Relaxed structures: Li3AcBi2

Films of Li3AcBi2 with (11-20) faces were cut to different thicknesses. Each has the bulk's composition, and bare surfaces. Indices refer to the conventional cell of the ordered crystal (P-3m1). The in-plane lattice was held at the bulk's, and all atoms relaxed.

Li3AcBi2 (P-3m1), relaxed in HSE06:
{"group": "P-3m1", "cell": {"a": 4.781, "c": 7.782}, "sites": [["Ac", "1b", 0, 0, 0.5], ["Bi", "2d", "1/3", "2/3", 0.7649], ["Li", "1a", 0, 0, 0], ["Li", "2d", "1/3", "2/3", 0.1388]]}

Li3AcBi2 (P-3m1), relaxed in r2SCAN:
{"group": "P-3m1", "cell": {"a": 4.803, "c": 7.821}, "sites": [["Ac", "1b", 0, 0, 0.5], ["Bi", "2d", "1/3", "2/3", 0.7643], ["Li", "1a", 0, 0, 0], ["Li", "2d", "1/3", "2/3", 0.1377]]}

The (11-20) surface of Li3AcBi2 (P-3m1), 4.8 Å film, relaxed in HSE06:
12
Lattice="7.7821 0 0 0 8.2809 0 0 0 15.3758" pbc="T T F"
Li 6.738 1.119 6.302
Li 1.044 7.162 6.302
Bi 1.729 1.654 6.532
Bi 6.053 6.627 6.532
Li 0 4.14 6.834
Ac 3.891 4.14 7.001
Ac 3.891 0 8.375
Li 0 0 8.542
Bi 6.053 2.486 8.844
Bi 1.729 5.795 8.844
Li 1.044 3.021 9.074
Li 6.738 5.259 9.074

The (11-20) surface of Li3AcBi2 (P-3m1), 4.8 Å film, relaxed in PBEsol:
12
Lattice="7.6945 0 0 0 8.2314 0 0 0 15.3758" pbc="T T F"
Li 6.626 1.119 6.274
Li 1.068 7.112 6.274
Bi 1.704 1.641 6.553
Bi 5.991 6.591 6.553
Li 0 4.116 6.851
Ac 3.847 4.116 6.986
Ac 3.847 0 8.39
Li 0 0 8.524
Bi 5.991 2.475 8.823
Bi 1.704 5.757 8.823
Li 1.068 2.997 9.102
Li 6.626 5.235 9.102

The (11-20) surface of Li3AcBi2 (P-3m1), 4.8 Å film, relaxed in r2SCAN:
12
Lattice="7.8213 0 0 0 8.3177 0 0 0 15.3758" pbc="T T F"
Li 6.78 1.123 6.293
Li 1.041 7.194 6.293
Bi 1.741 1.659 6.535
Bi 6.08 6.659 6.535
Li 0 4.159 6.825
Ac 3.911 4.159 6.998
Ac 3.911 0 8.377
Li 0 0 8.551
Bi 6.08 2.5 8.84
Bi 1.741 5.818 8.84
Li 1.041 3.035 9.083
Li 6.78 5.282 9.083

The (11-20) surface of Li3AcBi2 (P-3m1), 7.1 Å film, relaxed in HSE06:
18
Lattice="7.7821 0 0 0 8.2809 0 0 0 17.7516" pbc="T T F"
Li 6.839 1.074 6.396
Bi 1.84 1.58 6.399
Bi 5.942 6.701 6.399
Li 0.943 7.207 6.396
Ac 3.891 4.14 6.699
Li 0 4.14 6.863
Li 0 0 8.876
Ac 3.891 0 8.876
Li 1.225 2.694 8.876
Bi 6.017 2.682 8.876
Bi 1.765 5.599 8.876
Li 6.557 5.587 8.876
Li 0 4.14 10.889
Ac 3.891 4.14 11.053
Li 6.839 1.074 11.355
Bi 1.84 1.58 11.353
Bi 5.942 6.701 11.353
Li 0.943 7.207 11.355

The (11-20) surface of Li3AcBi2 (P-3m1), 7.1 Å film, relaxed in PBEsol:
18
Lattice="7.6945 0 0 0 8.2314 0 0 0 17.7516" pbc="T T F"
Li 6.739 1.089 6.403
Bi 1.834 1.557 6.426
Bi 5.861 6.674 6.426
Li 0.956 7.142 6.403
Ac 3.847 4.116 6.717
Li 0 4.116 6.843
Li 0 0 8.876
Ac 3.847 0 8.876
Li 1.224 2.693 8.876
Bi 5.957 2.667 8.876
Li 6.471 5.539 8.876
Bi 1.737 5.564 8.876
Li 0 4.116 10.909
Ac 3.847 4.116 11.035
Li 6.739 1.089 11.349
Bi 1.834 1.557 11.326
Bi 5.861 6.674 11.326
Li 0.956 7.142 11.349

The (11-20) surface of Li3AcBi2 (P-3m1), 7.1 Å film, relaxed in r2SCAN:
18
Lattice="7.8213 0 0 0 8.3177 0 0 0 17.7516" pbc="T T F"
Li 6.876 1.081 6.379
Bi 1.85 1.584 6.401
Bi 5.971 6.734 6.401
Li 0.945 7.237 6.379
Ac 3.911 4.159 6.687
Li 0 4.159 6.851
Li 0 0 8.876
Ac 3.911 0 8.876
Li 1.216 2.705 8.876
Bi 6.036 2.7 8.876
Bi 1.785 5.618 8.876
Li 6.605 5.613 8.876
Li 0 4.159 10.901
Ac 3.911 4.159 11.064
Li 6.876 1.081 11.373
Bi 1.85 1.584 11.35
Bi 5.971 6.734 11.35
Li 0.945 7.237 11.373

The (11-20) surface of Li3AcBi2 (P-3m1), 9.5 Å film, relaxed in HSE06:
24
Lattice="7.7821 0 0 0 8.2809 0 0 0 20.1275" pbc="T T F"
Li 6.812 1.11 6.417
Li 0.97 7.171 6.417
Bi 1.802 1.578 6.464
Bi 5.98 6.703 6.464
Ac 3.891 4.14 6.742
Li 0 4.14 6.843
Ac 3.891 0 8.678
Li 0 0 8.842
Bi 5.973 2.712 8.821
Bi 1.809 5.569 8.821
Li 1.141 2.771 8.938
Li 6.641 5.509 8.938
Li 6.641 1.369 11.189
Li 1.141 6.912 11.189
Bi 1.809 1.429 11.306
Li 0 4.14 11.286
Bi 5.973 6.852 11.306
Ac 3.891 4.14 11.45
Li 0 0 13.284
Ac 3.891 0 13.385
Bi 5.98 2.562 13.663
Li 0.97 3.031 13.711
Li 6.812 5.25 13.711
Bi 1.802 5.719 13.663

The (11-20) surface of Li3AcBi2 (P-3m1), 9.5 Å film, relaxed in PBEsol:
24
Lattice="7.6945 0 0 0 8.2314 0 0 0 20.1275" pbc="T T F"
Li 6.703 1.12 6.419
Li 0.992 7.111 6.419
Bi 1.786 1.564 6.499
Bi 5.909 6.667 6.499
Li 0 4.116 6.839
Ac 3.847 4.116 6.758
Ac 3.847 0 8.705
Li 0 0 8.827
Bi 5.901 2.698 8.832
Bi 1.793 5.534 8.832
Li 1.137 2.765 8.954
Li 6.558 5.466 8.954
Li 6.558 1.351 11.174
Li 1.137 6.881 11.174
Bi 1.793 1.418 11.295
Li 0 4.116 11.3
Bi 5.901 6.814 11.295
Ac 3.847 4.116 11.423
Li 0 0 13.288
Ac 3.847 0 13.37
Bi 5.909 2.551 13.628
Bi 1.786 5.68 13.628
Li 0.992 2.996 13.709
Li 6.703 5.236 13.709

The (11-20) surface of Li3AcBi2 (P-3m1), 9.5 Å film, relaxed in r2SCAN:
24
Lattice="7.8213 0 0 0 8.3177 0 0 0 20.1275" pbc="T T F"
Li 6.851 1.116 6.396
Li 0.97 7.201 6.396
Bi 1.813 1.583 6.459
Bi 6.008 6.735 6.459
Ac 3.911 4.159 6.727
Li 0 4.159 6.83
Ac 3.911 0 8.67
Li 0 0 8.831
Bi 5.997 2.726 8.816
Bi 1.824 5.591 8.816
Li 1.136 2.782 8.934
Li 6.685 5.536 8.934
Li 6.685 1.377 11.193
Li 1.136 6.941 11.193
Bi 1.824 1.433 11.312
Li 0 4.159 11.297
Bi 5.997 6.885 11.312
Ac 3.911 4.159 11.457
Li 0 0 13.298
Ac 3.911 0 13.401
Bi 6.008 2.576 13.668
Li 0.97 3.043 13.732
Li 6.851 5.275 13.732
Bi 1.813 5.742 13.668
